Relaxed surfaces of TaMoO4 (Pbcn)

Miller indices refer to the conventional cell with roughly a = 4.7 Å, b = 11.9 Å, c = 4.8 Å. A slab's termination, or an adsorbate's site, needn't be the most stable one. Unless it was free, the lattice is the bulk crystal's, which may come from another functional.

A (001) slab (16 Mo, 64 O and 16 Ta atoms), relaxed in RPBE:
96
Lattice="9.6646 0 0 -4.8359 12.0454 0 0 0 23.8346" pbc="T T F"
O 0.609 3.727 7.342
O 5.442 3.727 7.342
O -3.026 9.75 7.339
O 1.806 9.75 7.339
O 1.243 0.843 7.418
O 6.075 0.843 7.418
O 1.171 6.866 7.42
O 6.004 6.866 7.42
Ta 0.3 2.161 8.334
Ta 5.132 2.161 8.334
Ta -2.717 8.185 8.335
Ta 2.115 8.185 8.335
Mo 0.018 5.427 8.396
Mo 4.85 5.427 8.396
Mo -2.439 11.45 8.396
Mo 2.394 11.45 8.396
O 3.657 0.923 8.888
O 8.489 0.923 8.888
O -1.243 6.946 8.888
O 3.59 6.946 8.888
O -1.172 3.785 9.149
O 3.66 3.785 9.149
O -1.249 9.809 9.149
O 3.584 9.809 9.149
O 1.377 2.297 9.884
O 6.209 2.297 9.884
O 1.252 5.136 9.914
O 6.085 5.136 9.914
O 1.035 8.321 9.883
O 5.867 8.321 9.884
O -3.673 11.159 9.914
O 1.159 11.159 9.914
Mo 2.477 0.615 10.628
Mo 7.309 0.615 10.628
Mo -0.063 6.637 10.628
Mo 4.77 6.637 10.628
Ta 2.562 3.864 10.725
Ta 7.395 3.864 10.725
Ta -0.15 9.888 10.726
Ta 4.682 9.888 10.726
O 3.511 2.289 11.528
O 8.343 2.289 11.528
O -1.096 8.311 11.527
O 3.737 8.311 11.527
O -1.28 5.233 11.617
O 3.552 5.233 11.617
O -1.141 11.256 11.618
O 3.691 11.256 11.618
O 1.138 0.789 12.217
O 5.97 0.789 12.217
O 1.276 6.812 12.217
O 6.109 6.812 12.217
O 1.092 3.734 12.307
O 5.924 3.734 12.307
O -3.514 9.756 12.306
O 1.318 9.756 12.306
Ta 0.147 2.157 13.108
Ta 4.979 2.157 13.108
Ta -2.566 8.181 13.11
Ta 2.267 8.181 13.11
Mo 0.059 5.408 13.206
Mo 4.891 5.408 13.206
Mo -2.481 11.431 13.207
Mo 2.352 11.431 13.206
O 3.67 0.886 13.92
O 8.502 0.886 13.92
O -1.256 6.91 13.921
O 3.576 6.91 13.921
O -1.038 3.725 13.951
O 3.794 3.725 13.951
O -1.38 9.749 13.95
O 3.452 9.749 13.95
O 1.245 2.237 14.685
O 6.077 2.237 14.685
O 1.169 8.26 14.686
O 6.001 8.26 14.686
O 1.239 5.1 14.946
O 6.071 5.1 14.947
O -3.66 11.123 14.947
O 1.172 11.123 14.947
Mo 2.435 0.596 15.438
Mo 7.267 0.596 15.438
Mo -0.021 6.618 15.439
Mo 4.811 6.618 15.439
Ta 2.714 3.86 15.5
Ta 7.546 3.86 15.5
Ta -0.303 9.884 15.501
Ta 4.529 9.884 15.501
O -1.175 5.179 16.414
O 3.657 5.179 16.414
O -1.246 11.203 16.416
O 3.586 11.203 16.416
O 3.022 2.296 16.495
O 7.855 2.296 16.495
O -0.613 8.318 16.493
O 4.219 8.318 16.493

A (001) slab with H added as an adsorbate (1 H, 16 Mo, 64 O and 16 Ta atoms, net moment 1 μB), relaxed in RPBE with the first 56 atoms held:
97
Lattice="9.6646 0 0 4.8287 12.0454 0 0 0 23.8346" pbc="T T F"
O 5.442 3.727 6.092
O 10.274 3.727 6.092
O 6.639 9.75 6.089
O 11.471 9.75 6.089
O 1.243 0.843 6.168
O 6.075 0.843 6.168
O 6.004 6.866 6.17
O 10.836 6.866 6.17
Ta 5.132 2.161 7.084
Ta 9.964 2.161 7.084
Mo 4.85 5.427 7.146
Mo 9.682 5.427 7.146
Ta 6.947 8.185 7.085
Ta 11.78 8.185 7.085
Mo 7.226 11.45 7.146
Mo 12.058 11.45 7.146
O 3.657 0.923 7.638
O 8.489 0.923 7.638
O 3.59 6.946 7.638
O 8.422 6.946 7.638
O 3.66 3.785 7.899
O 8.492 3.785 7.899
O 8.416 9.809 7.899
O 13.248 9.809 7.899
O 1.377 2.297 8.634
O 6.209 2.297 8.634
O 5.867 8.321 8.634
O 10.699 8.321 8.633
O 6.085 5.136 8.664
O 10.917 5.136 8.664
O 5.991 11.159 8.664
O 10.824 11.159 8.664
Mo 2.477 0.615 9.378
Mo 7.309 0.615 9.378
Mo 4.77 6.637 9.378
Mo 9.602 6.637 9.378
Ta 2.562 3.864 9.475
Ta 7.395 3.864 9.475
Ta 4.682 9.888 9.476
Ta 9.514 9.888 9.476
O 3.511 2.289 10.278
O 8.343 2.289 10.278
O 3.737 8.311 10.277
O 8.569 8.311 10.277
O 3.552 5.233 10.367
O 8.385 5.233 10.367
O 8.523 11.256 10.368
O 13.355 11.256 10.368
O 1.138 0.789 10.967
O 5.97 0.789 10.967
O 6.109 6.812 10.967
O 10.941 6.812 10.967
O 5.924 3.734 11.057
O 10.757 3.734 11.057
O 6.15 9.756 11.056
O 10.983 9.756 11.056
Ta 9.801 2.154 11.844
Ta 4.992 2.162 11.857
Mo 9.727 5.417 11.949
Ta 11.957 8.147 11.891
Ta 7.102 8.184 11.865
Mo 12.013 11.417 11.947
Mo 4.872 5.438 11.956
Mo 7.189 11.43 11.955
O 3.545 6.87 12.603
O 3.673 0.891 12.666
O 8.513 0.884 12.673
O 3.803 3.733 12.712
O 8.634 3.724 12.716
O 8.421 6.916 12.663
O 13.134 9.744 12.699
O 8.287 9.75 12.698
O 6.081 2.241 13.443
O 1.268 2.268 13.427
O 6.016 8.217 13.439
O 10.832 8.277 13.454
O 6.113 5.138 13.621
O 10.891 5.101 13.694
O 6.016 11.11 13.692
O 10.841 11.121 13.696
Mo 2.452 0.581 14.19
Mo 7.273 0.585 14.185
Ta 2.658 3.815 14.206
Mo 9.642 6.624 14.194
Ta 4.557 9.851 14.241
Ta 9.373 9.872 14.244
Ta 7.569 3.866 14.27
Mo 4.885 6.525 14.376
O 3.607 5.219 15.092
O 13.263 11.165 15.138
O 3.026 2.298 15.247
O 7.879 2.289 15.235
O 8.548 5.156 15.166
O 4.22 8.261 15.197
O 9.055 8.319 15.25
O 8.425 11.201 15.158
H 5.903 6.305 15.727

A (001) slab with H added as an adsorbate (1 H, 16 Mo, 64 O and 16 Ta atoms, net moment 1 μB), relaxed in RPBE with the first 56 atoms held:
97
Lattice="9.6646 0 0 4.8287 12.0454 0 0 0 23.8346" pbc="T T F"
O 5.442 3.727 6.092
O 10.274 3.727 6.092
O 6.639 9.75 6.089
O 11.471 9.75 6.089
O 1.243 0.843 6.168
O 6.075 0.843 6.168
O 6.004 6.866 6.17
O 10.836 6.866 6.17
Ta 5.132 2.161 7.084
Ta 9.964 2.161 7.084
Mo 4.85 5.427 7.146
Mo 9.682 5.427 7.146
Ta 6.947 8.185 7.085
Ta 11.78 8.185 7.085
Mo 7.226 11.45 7.146
Mo 12.058 11.45 7.146
O 3.657 0.923 7.638
O 8.489 0.923 7.638
O 3.59 6.946 7.638
O 8.422 6.946 7.638
O 3.66 3.785 7.899
O 8.492 3.785 7.899
O 8.416 9.809 7.899
O 13.248 9.809 7.899
O 1.377 2.297 8.634
O 6.209 2.297 8.634
O 5.867 8.321 8.634
O 10.699 8.321 8.633
O 6.085 5.136 8.664
O 10.917 5.136 8.664
O 5.991 11.159 8.664
O 10.824 11.159 8.664
Mo 2.477 0.615 9.378
Mo 7.309 0.615 9.378
Mo 4.77 6.637 9.378
Mo 9.602 6.637 9.378
Ta 2.562 3.864 9.475
Ta 7.395 3.864 9.475
Ta 4.682 9.888 9.476
Ta 9.514 9.888 9.476
O 3.511 2.289 10.278
O 8.343 2.289 10.278
O 3.737 8.311 10.277
O 8.569 8.311 10.277
O 3.552 5.233 10.367
O 8.385 5.233 10.367
O 8.523 11.256 10.368
O 13.355 11.256 10.368
O 1.138 0.789 10.967
O 5.97 0.789 10.967
O 6.109 6.812 10.967
O 10.941 6.812 10.967
O 5.924 3.734 11.057
O 10.757 3.734 11.057
O 6.15 9.756 11.056
O 10.983 9.756 11.056
Ta 9.807 2.164 11.84
Ta 4.97 2.141 11.853
Mo 9.729 5.43 11.939
Ta 7.08 8.185 11.868
Ta 11.98 8.239 11.913
Mo 7.178 11.439 11.94
Mo 4.892 5.389 11.954
Mo 12.037 11.382 11.968
O 3.579 6.885 12.647
O 3.657 0.891 12.67
O 8.489 0.862 12.676
O 3.786 3.706 12.692
O 8.617 3.721 12.681
O 8.382 6.912 12.673
O 8.269 9.742 12.695
O 13.067 9.766 12.726
O 1.223 2.224 13.425
O 6.069 2.183 13.437
O 5.953 8.29 13.473
O 10.796 8.261 13.453
O 5.968 11.131 13.561
O 6.075 5.059 13.686
O 10.901 5.097 13.69
O 10.789 11.175 13.678
Mo 7.283 0.514 14.175
Mo 2.4 0.559 14.172
Ta 2.692 3.822 14.234
Ta 7.55 3.826 14.231
Mo 4.77 6.541 14.185
Mo 9.63 6.606 14.183
Ta 9.338 9.847 14.247
Ta 4.717 9.793 14.491
O 13.168 11.216 15.031
O 4.023 8.19 15.149
O 8.406 11.191 15.13
O 7.904 2.213 15.157
O 2.991 2.272 15.239
O 3.657 5.127 15.167
O 8.486 5.13 15.16
O 8.991 8.296 15.237
H 5.693 10.163 15.958

A (001) slab with H added as an adsorbate (1 H, 16 Mo, 64 O and 16 Ta atoms, net moment 0.5 μB), relaxed in RPBE with the first 56 atoms held:
97
Lattice="9.6646 0 0 4.8287 12.0454 0 0 0 23.8346" pbc="T T F"
O 5.442 3.727 6.092
O 10.274 3.727 6.092
O 6.639 9.75 6.089
O 11.471 9.75 6.089
O 1.243 0.843 6.168
O 6.075 0.843 6.168
O 6.004 6.866 6.17
O 10.836 6.866 6.17
Ta 5.132 2.161 7.084
Ta 9.964 2.161 7.084
Mo 4.85 5.427 7.146
Mo 9.682 5.427 7.146
Ta 6.947 8.185 7.085
Ta 11.78 8.185 7.085
Mo 7.226 11.45 7.146
Mo 12.058 11.45 7.146
O 3.657 0.923 7.638
O 8.489 0.923 7.638
O 3.59 6.946 7.638
O 8.422 6.946 7.638
O 3.66 3.785 7.899
O 8.492 3.785 7.899
O 8.416 9.809 7.899
O 13.248 9.809 7.899
O 1.377 2.297 8.634
O 6.209 2.297 8.634
O 5.867 8.321 8.634
O 10.699 8.321 8.633
O 6.085 5.136 8.664
O 10.917 5.136 8.664
O 5.991 11.159 8.664
O 10.824 11.159 8.664
Mo 2.477 0.615 9.378
Mo 7.309 0.615 9.378
Mo 4.77 6.637 9.378
Mo 9.602 6.637 9.378
Ta 2.562 3.864 9.475
Ta 7.395 3.864 9.475
Ta 4.682 9.888 9.476
Ta 9.514 9.888 9.476
O 3.511 2.289 10.278
O 8.343 2.289 10.278
O 3.737 8.311 10.277
O 8.569 8.311 10.277
O 3.552 5.233 10.367
O 8.385 5.233 10.367
O 8.523 11.256 10.368
O 13.355 11.256 10.368
O 1.138 0.789 10.967
O 5.97 0.789 10.967
O 6.109 6.812 10.967
O 10.941 6.812 10.967
O 5.924 3.734 11.057
O 10.757 3.734 11.057
O 6.15 9.756 11.056
O 10.983 9.756 11.056
Ta 9.797 2.159 11.835
Ta 7.096 8.18 11.846
Ta 11.988 8.177 11.785
Ta 4.977 2.163 11.858
Mo 12.014 11.442 11.944
Mo 4.887 5.407 11.953
Mo 9.716 5.41 11.958
Mo 7.196 11.434 11.964
O 3.697 0.873 12.697
O 8.501 0.889 12.666
O 3.786 3.719 12.709
O 8.621 3.721 12.701
O 3.566 6.927 12.68
O 8.398 6.914 12.674
O 8.301 9.739 12.694
O 13.105 9.753 12.702
O 1.239 2.221 13.433
O 6.088 2.255 13.438
O 5.999 8.273 13.433
O 10.832 8.29 13.432
O 6.069 5.103 13.695
O 10.893 5.1 13.714
O 6.016 11.13 13.718
O 10.831 11.141 13.713
Ta 9.54 9.696 14.107
Mo 7.275 0.605 14.191
Mo 2.39 0.656 14.166
Ta 7.536 3.853 14.242
Mo 4.818 6.626 14.184
Mo 9.609 6.589 14.206
Ta 4.532 9.887 14.241
Ta 2.717 3.891 14.26
O 3.664 5.2 15.184
O 8.467 5.184 15.181
O 8.534 11.167 15.234
O 13.256 11.208 15.165
O 2.98 2.327 15.272
O 7.857 2.299 15.256
O 4.231 8.332 15.251
O 9.072 8.339 15.306
H 8.18 10.863 16.084

A (001) slab with H added as an adsorbate (1 H, 16 Mo, 64 O and 16 Ta atoms, net moment 1 μB), relaxed in RPBE with the first 56 atoms held:
97
Lattice="9.6646 0 0 4.8287 12.0454 0 0 0 23.8346" pbc="T T F"
O 5.442 3.727 6.092
O 10.274 3.727 6.092
O 6.639 9.75 6.089
O 11.471 9.75 6.089
O 1.243 0.843 6.168
O 6.075 0.843 6.168
O 6.004 6.866 6.17
O 10.836 6.866 6.17
Ta 5.132 2.161 7.084
Ta 9.964 2.161 7.084
Mo 4.85 5.427 7.146
Mo 9.682 5.427 7.146
Ta 6.947 8.185 7.085
Ta 11.78 8.185 7.085
Mo 7.226 11.45 7.146
Mo 12.058 11.45 7.146
O 3.657 0.923 7.638
O 8.489 0.923 7.638
O 3.59 6.946 7.638
O 8.422 6.946 7.638
O 3.66 3.785 7.899
O 8.492 3.785 7.899
O 8.416 9.809 7.899
O 13.248 9.809 7.899
O 1.377 2.297 8.634
O 6.209 2.297 8.634
O 5.867 8.321 8.634
O 10.699 8.321 8.633
O 6.085 5.136 8.664
O 10.917 5.136 8.664
O 5.991 11.159 8.664
O 10.824 11.159 8.664
Mo 2.477 0.615 9.378
Mo 7.309 0.615 9.378
Mo 4.77 6.637 9.378
Mo 9.602 6.637 9.378
Ta 2.562 3.864 9.475
Ta 7.395 3.864 9.475
Ta 4.682 9.888 9.476
Ta 9.514 9.888 9.476
O 3.511 2.289 10.278
O 8.343 2.289 10.278
O 3.737 8.311 10.277
O 8.569 8.311 10.277
O 3.552 5.233 10.367
O 8.385 5.233 10.367
O 8.523 11.256 10.368
O 13.355 11.256 10.368
O 1.138 0.789 10.967
O 5.97 0.789 10.967
O 6.109 6.812 10.967
O 10.941 6.812 10.967
O 5.924 3.734 11.057
O 10.757 3.734 11.057
O 6.15 9.756 11.056
O 10.983 9.756 11.056
Ta 4.97 2.144 11.846
Ta 9.832 2.148 11.873
Mo 4.896 5.415 11.937
Mo 9.714 5.414 11.927
Ta 7.094 8.203 11.859
Ta 11.93 8.187 11.852
Mo 7.194 11.417 11.954
Mo 12.02 11.432 11.958
O 3.687 0.908 12.691
O 8.518 0.888 12.68
O 3.765 3.747 12.67
O 8.641 3.721 12.707
O 3.568 6.907 12.668
O 8.399 6.895 12.655
O 8.315 9.71 12.682
O 13.112 9.747 12.703
O 6.066 2.256 13.443
O 5.984 8.227 13.441
O 10.832 8.27 13.434
O 1.304 2.272 13.505
O 6.061 5.093 13.699
O 10.922 5.148 13.659
O 6.006 11.059 13.713
O 10.828 11.135 13.705
Ta 2.64 3.906 14.147
Mo 2.436 0.492 14.167
Mo 7.27 0.598 14.189
Ta 7.538 3.853 14.234
Mo 4.808 6.608 14.179
Mo 9.629 6.649 14.179
Ta 9.353 9.901 14.242
Ta 4.508 9.869 14.263
O 8.493 5.18 15.136
O 3.604 5.117 15.162
O 9.044 8.33 15.235
O 8.417 11.2 15.232
O 13.24 11.203 15.176
O 7.824 2.309 15.271
O 4.203 8.301 15.253
O 3.035 2.304 15.369
H 3.743 2.338 16.031
